Relaxed structures from a DFT study of N2H4 adsorbed on α-cristobalite SiO2(101) with 2.4 OSiMe3 and 2.4 OH per nm²

They can include metastable forms and reference structures, such as a clean host or a free molecule. Learned potentials proposed many of the starting structures, and made any amorphous part.

A slab (C12H52N2O64Si36), relaxed in r2SCAN+rVV10 with the first 40 atoms held:
166
Lattice="12.8567 0 0 -2.0524 12.6918 0 0 0 29" pbc="T T F"
H 7.08 2.814 5
H 3.353 5.987 5
H -0.375 9.16 5
H 8.755 12.333 5
H 1.73 0.184 5.474
H 10.859 3.357 5.474
H 7.132 6.53 5.474
H 3.405 9.703 5.474
O 5.86 1.102 6.332
O 2.133 4.275 6.332
O 11.262 7.448 6.332
O 7.535 10.621 6.332
Si 6.589 2.542 6.355
Si 2.862 5.715 6.355
Si -0.866 8.888 6.355
Si 8.264 12.061 6.355
Si 2.254 0.294 6.843
O 9.267 0.518 6.773
Si 11.383 3.467 6.843
O 5.539 3.691 6.773
Si 7.656 6.64 6.843
O 1.812 6.864 6.773
Si 3.929 9.813 6.843
O 10.941 10.037 6.773
O 0 2.816 6.898
O 9.129 5.989 6.898
O 5.402 9.162 6.898
O 1.675 12.335 6.898
Si 5.232 0.017 7.345
O 2.383 1.84 7.29
Si 1.505 3.19 7.345
O 11.512 5.013 7.29
Si 10.634 6.363 7.345
O 7.785 8.186 7.29
Si 6.907 9.536 7.345
O 4.058 11.358 7.29
O 7.806 2.577 7.414
O 4.078 5.75 7.414
O 0.351 8.923 7.414
O 9.48 12.096 7.414
Si 9.104 1.723 7.833
Si 5.377 4.892 7.846
Si 1.648 8.066 7.838
O 10.411 2.672 7.866
O 6.682 5.846 7.866
O 2.956 9.015 7.865
Si 10.78 11.234 7.851
O -0.777 12.194 7.866
O 5.255 0.624 8.842
O 1.528 3.819 8.843
O 10.675 7.007 8.827
O 6.928 10.161 8.842
O 8.889 1.127 9.31
O 5.191 4.297 9.334
O 1.431 7.451 9.309
O 10.609 10.62 9.337
O 9.645 5.077 10.238
Si 4.847 0.186 10.346
O 0.518 1.904 10.286
Si 10.281 6.562 10.326
O 5.899 8.231 10.266
Si 6.519 9.72 10.343
O 2.147 11.403 10.299
Si 1.152 3.389 10.355
O 11.12 0.596 10.636
O 3.665 6.896 10.62
Si 9.617 1.168 10.745
O 7.403 3.777 10.71
Si 2.173 7.503 10.74
Si 5.89 4.33 10.791
O -0.078 10.08 10.811
Si -1.578 10.662 10.811
O 3.756 1.226 10.924
O 9.179 7.574 10.932
O 0.046 4.375 11.008
O 5.416 10.721 10.971
O 6.158 0.264 11.286
Si 12.582 0.885 11.254
O 9.704 2.675 11.334
O 2.449 3.448 11.311
Si 8.894 4.071 11.261
O 11.583 6.615 11.272
Si 5.115 7.218 11.257
O 2.275 9.008 11.304
O 7.806 9.776 11.311
O 5.948 5.839 11.383
Si 1.427 10.395 11.357
O -1.524 12.186 11.36
O 8.769 0.232 11.732
O 5.036 3.393 11.783
O 1.329 6.585 11.756
O 10.372 9.778 11.819
Si 5.338 12.082 11.849
Si 3.668 2.534 11.862
Si -0.047 5.748 11.867
Si 9.023 8.88 11.878
O 12.513 1.457 12.782
O 8.915 4.668 12.768
O 5.015 7.821 12.761
O 1.483 10.953 12.848
H 12.17 2.347 12.916
H 8.429 5.481 12.94
H 4.578 8.672 12.875
O 3.405 2.099 13.39
O -0.28 5.434 13.427
O 8.739 8.415 13.382
H -0.062 8.526 13.433
H 0.71 11.368 13.357
O 5.157 11.756 13.412
H 7.738 2.186 13.526
H 1.462 0.31 13.663
H 11.109 8.18 13.838
H 6.051 1.846 13.909
H 11.011 10.814 13.879
H 3.799 5.142 13.956
H 9.925 0.404 14.224
C -0.728 8.156 14.219
N -0.433 12.169 14.225
C 7.07 1.786 14.293
H 6.845 6.129 14.31
H 6.377 9.923 14.286
H 0.935 3.685 14.452
H 5.235 4.259 14.474
H 10.425 12.218 14.454
H 2.221 6.948 14.575
N -1.683 11.54 14.569
Si 7.545 0.036 14.728
C 4.196 4.48 14.73
Si -0.195 6.458 14.749
Si 3.254 2.879 14.852
Si 8.07 8.192 14.883
H 8.415 5.694 15.033
C 9.378 0.017 15.088
C 7.587 6.403 15.068
H 5.648 8.575 15.148
H -0.664 8.863 15.05
C 6.531 9.215 15.1
H -0.005 12.475 15.091
H 0.948 2.09 15.21
H 7.151 2.45 15.159
C 1.436 3.068 15.199
H 7.712 11.716 15.321
C 1.55 6.621 15.373
H 4.194 5.034 15.671
H 10.535 5.611 15.684
H 1.949 5.703 15.799
H 3.43 11.984 15.826
H 9.6 0.67 15.938
C 11.567 5.674 16.032
H 7.094 6.277 16.036
H 9.696 9.705 15.991
H 6.59 9.782 16.03
H 5.064 1.74 16.124
C 4.478 12.041 16.126
C 3.983 1.839 16.212
H 1.274 3.524 16.179
H 11.907 4.655 16.237
H 1.57 7.39 16.151
H 10.181 8.025 16.192
C 9.321 8.692 16.164
H 3.562 0.833 16.26
H 4.801 11.033 16.386
H 11.577 6.226 16.974
H 4.542 12.661 17.023
H 3.77 2.322 17.17
H 8.851 8.672 17.151

A slab (C12H52N2O64Si36), relaxed in r2SCAN+rVV10 with the first 40 atoms held:
166
Lattice="12.8567 0 0 -2.0524 12.6918 0 0 0 29" pbc="T T F"
H 7.08 2.814 5
H 3.353 5.987 5
H -0.375 9.16 5
H 8.755 12.333 5
H 1.73 0.184 5.474
H 10.859 3.357 5.474
H 7.132 6.53 5.474
H 3.405 9.703 5.474
O 5.86 1.102 6.332
O 2.133 4.275 6.332
O 11.262 7.448 6.332
O 7.535 10.621 6.332
Si 6.589 2.542 6.355
Si 2.862 5.715 6.355
Si -0.866 8.888 6.355
Si 8.264 12.061 6.355
Si 2.254 0.294 6.843
O 9.267 0.518 6.773
Si 11.383 3.467 6.843
O 5.539 3.691 6.773
Si 7.656 6.64 6.843
O 1.812 6.864 6.773
Si 3.929 9.813 6.843
O 10.941 10.037 6.773
O 0 2.816 6.898
O 9.129 5.989 6.898
O 5.402 9.162 6.898
O 1.675 12.335 6.898
Si 5.232 0.017 7.345
O 2.383 1.84 7.29
Si 1.505 3.19 7.345
O 11.512 5.013 7.29
Si 10.634 6.363 7.345
O 7.785 8.186 7.29
Si 6.907 9.536 7.345
O 4.058 11.358 7.29
O 7.806 2.577 7.414
O 4.078 5.75 7.414
O 0.351 8.923 7.414
O 9.48 12.096 7.414
Si 9.104 1.725 7.832
Si 5.376 4.891 7.848
Si 1.649 8.066 7.843
Si 10.777 11.236 7.85
O 10.412 2.672 7.866
O 6.681 5.844 7.865
O 2.954 9.019 7.866
O -0.773 12.188 7.866
O 5.28 0.646 8.831
O 1.545 3.812 8.842
O 10.698 7 8.825
O 6.907 10.122 8.866
O 8.883 1.137 9.311
O 5.177 4.282 9.328
O 1.443 7.479 9.33
O 10.564 10.652 9.34
O 9.519 5.124 10.2
O 2.091 11.445 10.238
Si 4.809 0.227 10.312
O 0.445 1.918 10.259
Si 1.095 3.396 10.335
Si 10.206 6.584 10.302
O 5.799 8.278 10.367
Si 6.472 9.74 10.383
O 11.073 0.592 10.685
Si 9.591 1.218 10.754
O 3.696 1.267 10.842
O 7.341 3.74 10.773
Si 5.84 4.341 10.802
O 3.599 6.926 10.774
Si 2.112 7.533 10.799
O 9.117 7.653 10.814
O -0.136 10.117 10.766
Si -1.639 10.701 10.819
O -0.012 4.43 10.898
O 5.406 10.813 10.967
O 6.06 0.285 11.325
Si 12.542 0.915 11.279
O 9.708 2.739 11.301
Si 8.84 4.103 11.259
O 5.929 5.855 11.349
O 11.456 6.603 11.322
Si 1.359 10.443 11.277
O 2.348 3.446 11.353
Si 5.073 7.237 11.386
O 2.174 9.053 11.366
O 7.745 9.794 11.382
O -1.55 12.218 11.381
O 8.683 0.356 11.755
Si 3.597 2.538 11.838
O 4.941 3.432 11.788
Si -0.138 5.739 11.84
O 1.2 6.643 11.784
O 10.33 9.799 11.816
Si 8.995 8.885 11.857
Si 5.291 12.154 11.86
O 12.482 1.537 12.775
O 8.894 4.717 12.761
O 1.385 11.068 12.784
H 12.091 2.409 12.889
H 8.379 5.51 12.943
O 5.057 7.738 12.898
H 1.06 11.966 12.911
O 3.365 1.977 13.33
O 8.808 8.282 13.33
O -0.35 5.292 13.372
H 4.41 8.383 13.358
O 5.122 11.874 13.442
H 7.538 2.355 13.469
H 0.006 8.334 13.621
H 11.131 8.117 13.872
H 2.582 9.542 13.944
H 5.941 1.862 14.019
H 6.379 9.767 13.956
H 7.967 12.264 14.125
H 3.685 4.93 14.197
H 6.601 6.289 14.182
H 4.024 10.262 14.206
C 6.994 1.899 14.299
C -0.748 7.972 14.328
N 3.528 9.376 14.278
H 9.878 1.294 14.435
H 0.832 3.435 14.489
Si 7.671 0.206 14.678
H 5.115 4.055 14.728
C 9.539 0.31 14.769
Si -0.377 6.202 14.768
H 2.05 6.53 14.805
Si 8.061 8.189 14.811
Si 3.139 2.596 14.859
C 4.056 4.217 14.938
C 6.802 9.532 14.931
H 0.841 1.76 15.033
C 7.303 6.497 14.994
H 8.038 5.692 15.058
H 7.101 2.569 15.157
C 1.314 2.734 15.172
H -0.695 8.609 15.215
H 7.264 10.435 15.33
H 10.256 5.349 15.424
C 1.313 6.223 15.552
H 5.975 9.248 15.586
H 3.393 7.962 15.666
N 3.558 8.961 15.654
H 9.906 0.158 15.787
H 3.495 0.363 15.856
H 3.976 4.687 15.921
C 11.251 5.35 15.871
H 6.722 6.473 15.921
H 11.556 4.308 15.995
H 1.624 5.264 15.96
H 9.823 9.435 16.015
C 3.833 1.378 16.082
H 4.921 1.377 16.097
H 3.816 12.026 16.139
H 1.12 3.061 16.197
H 10.068 7.698 16.236
C 9.314 8.479 16.16
H 2.794 9.393 16.167
C 4.888 12.201 16.243
H 1.321 6.957 16.363
H 5.352 11.255 16.521
H 11.187 5.8 16.864
H 7.079 0.212 17.069
H 3.486 1.621 17.089
H 8.785 8.529 17.116

A slab (C12H52N2O64Si36), relaxed in r2SCAN+rVV10 with the first 40 atoms held:
166
Lattice="12.8567 0 0 -2.0524 12.6918 0 0 0 29" pbc="T T F"
H 7.08 2.814 5
H 3.353 5.987 5
H -0.375 9.16 5
H 8.755 12.333 5
H 1.73 0.184 5.474
H 10.859 3.357 5.474
H 7.132 6.53 5.474
H 3.405 9.703 5.474
O 5.86 1.102 6.332
O 2.133 4.275 6.332
O 11.262 7.448 6.332
O 7.535 10.621 6.332
Si 6.589 2.542 6.355
Si 2.862 5.715 6.355
Si -0.866 8.888 6.355
Si 8.264 12.061 6.355
Si 2.254 0.294 6.843
O 9.267 0.518 6.773
Si 11.383 3.467 6.843
O 5.539 3.691 6.773
Si 7.656 6.64 6.843
O 1.812 6.864 6.773
Si 3.929 9.813 6.843
O 10.941 10.037 6.773
O 0 2.816 6.898
O 9.129 5.989 6.898
O 5.402 9.162 6.898
O 1.675 12.335 6.898
Si 5.232 0.017 7.345
O 2.383 1.84 7.29
Si 1.505 3.19 7.345
O 11.512 5.013 7.29
Si 10.634 6.363 7.345
O 7.785 8.186 7.29
Si 6.907 9.536 7.345
O 4.058 11.358 7.29
O 7.806 2.577 7.414
O 4.078 5.75 7.414
O 0.351 8.923 7.414
O 9.48 12.096 7.414
Si 9.106 1.72 7.84
Si 5.374 4.893 7.843
Si 1.648 8.071 7.834
O 10.408 2.675 7.866
O 6.683 5.841 7.867
O 2.958 9.015 7.865
Si 10.777 11.234 7.853
O -0.774 12.188 7.864
O 5.292 0.637 8.836
O 10.691 7 8.829
O 6.963 10.151 8.842
O 1.492 3.773 8.868
O 8.912 1.116 9.319
O 5.146 4.306 9.327
O 1.423 7.487 9.316
O 10.578 10.623 9.335
O 9.625 5.067 10.214
O 5.886 8.215 10.225
O 2.071 11.423 10.19
Si 4.818 0.186 10.311
Si 10.254 6.555 10.314
Si 6.512 9.702 10.325
O 0.454 1.902 10.397
Si 1.107 3.373 10.395
O 3.633 6.941 10.643
O 7.359 3.789 10.656
O 11.083 0.58 10.77
Si 9.584 1.154 10.786
Si 5.848 4.336 10.779
Si 2.147 7.55 10.751
O -0.122 10.059 10.777
Si -1.622 10.665 10.815
O 3.724 1.233 10.865
O 9.13 7.568 10.876
O 5.384 10.713 10.883
O 0.038 4.416 11.032
Si 8.841 4.075 11.223
Si 5.101 7.236 11.248
O 6.067 0.191 11.332
O 2.425 3.448 11.335
O 11.519 6.611 11.313
O 2.233 9.058 11.337
Si 1.375 10.43 11.268
Si 12.552 0.874 11.407
O 9.624 2.673 11.358
O 5.902 5.84 11.384
O 7.751 9.743 11.357
O -1.522 12.173 11.37
O 8.675 0.235 11.744
Si 3.648 2.52 11.839
O 5.016 3.383 11.773
O 1.283 6.646 11.757
O 10.333 9.755 11.801
Si 5.287 12.021 11.833
Si -0.073 5.783 11.883
Si 8.998 8.848 11.865
O 8.821 4.7 12.726
O 5.029 7.867 12.74
H 8.433 5.572 12.849
O 1.419 11.08 12.755
O 12.524 1.381 12.919
H 4.682 8.758 12.851
H 1.016 11.945 12.882
O 3.441 2.001 13.346
O 8.749 8.296 13.348
H 0.12 8.651 13.257
H 11.847 1.999 13.36
O 5.125 11.562 13.366
O -0.264 5.55 13.477
H 7.84 1.947 13.715
H 9.967 3.104 13.923
H 11.352 8.364 13.863
H 6.135 1.64 14.024
H 11.36 3.94 14.091
H 2.525 6.893 14.12
C -0.449 8.336 14.133
H 4.168 4.918 14.202
H 7.897 12.273 14.198
N 10.922 3.032 14.253
C 7.139 1.518 14.436
H 1.11 3.752 14.414
H 6.357 9.635 14.592
H 5.462 3.85 14.739
Si 0.115 6.657 14.685
Si 5.497 12.417 14.755
Si 3.311 2.67 14.862
C 4.433 4.157 14.939
H 7.483 5.82 14.932
Si 8.317 8.154 14.939
H -0.276 9.087 14.908
H 0.959 2.115 15.034
H 9.245 5.827 15.04
C 1.942 6.702 15.023
H 5.856 8.004 15.022
C 1.515 3.05 15.144
C 7.316 12.27 15.125
C 6.593 8.781 15.228
H 7.213 2.109 15.353
C 8.34 6.339 15.372
H 2.3 5.775 15.47
H 9.739 10.091 15.554
H 9.701 0.442 15.707
N 10.871 2.706 15.653
H 2.153 7.512 15.728
H 7.562 11.364 15.679
H 3.394 11.648 15.792
H 3.305 0.449 15.946
H 11.772 2.307 15.892
H 4.408 4.628 15.925
C 9.536 9.106 15.981
H 4.897 1.198 16.085
C 3.827 1.395 16.11
H 1.347 3.447 16.148
H 11.023 6.03 16.127
H 10.488 8.585 16.082
C 4.443 11.665 16.091
H 10.774 3.555 16.202
C -0.749 6.073 16.23
H 6.485 9.094 16.269
H 4.751 10.635 16.278
H -0.387 5.083 16.515
H 8.26 6.218 16.456
H 9.129 9.255 16.985
H 4.521 12.216 17.031
H 3.575 1.738 17.117
H -0.525 6.752 17.058

A slab (C12H52N2O64Si36), relaxed in r2SCAN+rVV10 with the first 40 atoms held:
166
Lattice="12.8567 0 0 -2.0524 12.6918 0 0 0 29" pbc="T T F"
H 7.08 2.814 5
H 3.353 5.987 5
H -0.375 9.16 5
H 8.755 12.333 5
H 1.73 0.184 5.474
H 10.859 3.357 5.474
H 7.132 6.53 5.474
H 3.405 9.703 5.474
O 5.86 1.102 6.332
O 2.133 4.275 6.332
O 11.262 7.448 6.332
O 7.535 10.621 6.332
Si 6.589 2.542 6.355
Si 2.862 5.715 6.355
Si -0.866 8.888 6.355
Si 8.264 12.061 6.355
Si 2.254 0.294 6.843
O 9.267 0.518 6.773
Si 11.383 3.467 6.843
O 5.539 3.691 6.773
Si 7.656 6.64 6.843
O 1.812 6.864 6.773
Si 3.929 9.813 6.843
O 10.941 10.037 6.773
O 0 2.816 6.898
O 9.129 5.989 6.898
O 5.402 9.162 6.898
O 1.675 12.335 6.898
Si 5.232 0.017 7.345
O 2.383 1.84 7.29
Si 1.505 3.19 7.345
O 11.512 5.013 7.29
Si 10.634 6.363 7.345
O 7.785 8.186 7.29
Si 6.907 9.536 7.345
O 4.058 11.358 7.29
O 7.806 2.577 7.414
O 4.078 5.75 7.414
O 0.351 8.923 7.414
O 9.48 12.096 7.414
Si 9.104 1.723 7.834
Si 5.377 4.892 7.846
Si 1.648 8.067 7.839
O 10.411 2.672 7.866
O 6.682 5.846 7.866
O 2.956 9.015 7.865
Si 10.779 11.233 7.851
O -0.777 12.193 7.867
O 5.26 0.621 8.842
O 1.531 3.814 8.845
O 10.678 7.006 8.827
O 6.932 10.162 8.841
O 8.888 1.129 9.312
O 5.188 4.299 9.334
O 1.431 7.462 9.315
O 10.598 10.617 9.335
O 9.617 5.088 10.23
Si 4.836 0.202 10.347
O 0.504 1.911 10.299
Si 10.262 6.569 10.322
O 5.869 8.249 10.261
Si 6.504 9.732 10.339
O 2.134 11.418 10.311
Si 1.14 3.395 10.356
O 11.111 0.6 10.65
Si 9.61 1.179 10.75
O 7.388 3.775 10.727
O 3.646 6.907 10.65
Si 5.878 4.341 10.794
Si 2.155 7.52 10.755
O -0.096 10.074 10.807
Si -1.595 10.66 10.81
O 3.749 1.259 10.896
O 9.16 7.592 10.909
O 5.406 10.749 10.948
O 0.031 4.396 10.98
O 6.138 0.28 11.299
Si 12.575 0.886 11.267
O 9.701 2.688 11.33
O 2.425 3.461 11.326
Si 8.882 4.08 11.262
O 11.55 6.617 11.289
Si 5.105 7.231 11.261
O 2.256 9.025 11.323
O 7.779 9.78 11.325
O 5.947 5.856 11.372
Si 1.402 10.411 11.358
O -1.535 12.184 11.358
O 8.751 0.256 11.742
O 5.013 3.421 11.791
O 1.297 6.607 11.765
O 10.349 9.787 11.824
Si 5.326 12.097 11.845
Si 3.653 2.547 11.86
Si -0.068 5.751 11.863
Si 9.003 8.884 11.874
O 12.509 1.437 12.8
O 8.912 4.683 12.768
O 5.028 7.833 12.768
O 1.412 11.015 12.839
H 8.421 5.492 12.937
H 4.594 8.684 12.887
H 12.158 2.319 12.955
H 0.546 11.226 13.317
O 3.407 2.09 13.381
O -0.293 5.405 13.419
O 8.722 8.393 13.372
H -0.065 8.482 13.446
O 5.145 11.743 13.403
H 7.689 2.174 13.56
H 11.099 8.153 13.819
H 5.999 1.821 13.918
H -1.594 10.943 13.873
H -1.137 12.518 13.903
H 3.771 5.118 14.026
C -0.747 8.12 14.222
N -0.852 11.575 14.158
H 9.892 0.39 14.292
C 7.014 1.762 14.314
H 6.809 6.122 14.313
H 6.376 9.928 14.297
H 0.898 3.626 14.446
H 5.201 4.228 14.546
H 2.187 6.899 14.643
Si 7.496 0.012 14.736
C 4.157 4.44 14.791
Si -0.235 6.416 14.751
Si 3.223 2.83 14.854
Si 8.053 8.175 14.872
H 8.375 5.673 15.032
C 9.319 0.011 15.142
H 0.933 1.999 15.127
C 7.556 6.391 15.067
H 5.637 8.576 15.146
H -0.687 8.827 15.054
C 6.524 9.21 15.103
H 7.081 2.416 15.189
C 1.397 2.988 15.177
C 1.496 6.56 15.418
H 7.654 11.717 15.4
H 10.477 5.557 15.636
N -0.664 11.419 15.573
H 4.137 4.972 15.745
H 1.88 5.63 15.834
H 0.313 11.602 15.766
H 3.368 11.918 15.775
H 9.507 0.679 15.989
C 11.502 5.62 16.005
H 7.065 6.276 16.038
H 9.683 9.686 15.977
H 6.589 9.765 16.04
H 3.516 0.738 16.144
C 9.313 8.672 16.149
C 4.409 11.978 16.1
H -1.208 12.108 16.082
C 3.925 1.749 16.195
H 5.009 1.672 16.153
H 1.206 3.395 16.173
H 11.841 4.601 16.206
H 1.501 7.311 16.213
H 10.178 8.01 16.17
H 4.737 10.967 16.339
H 11.492 6.163 16.953
H 4.447 12.575 17.014
H 8.851 8.651 17.14
H 3.654 2.163 17.171
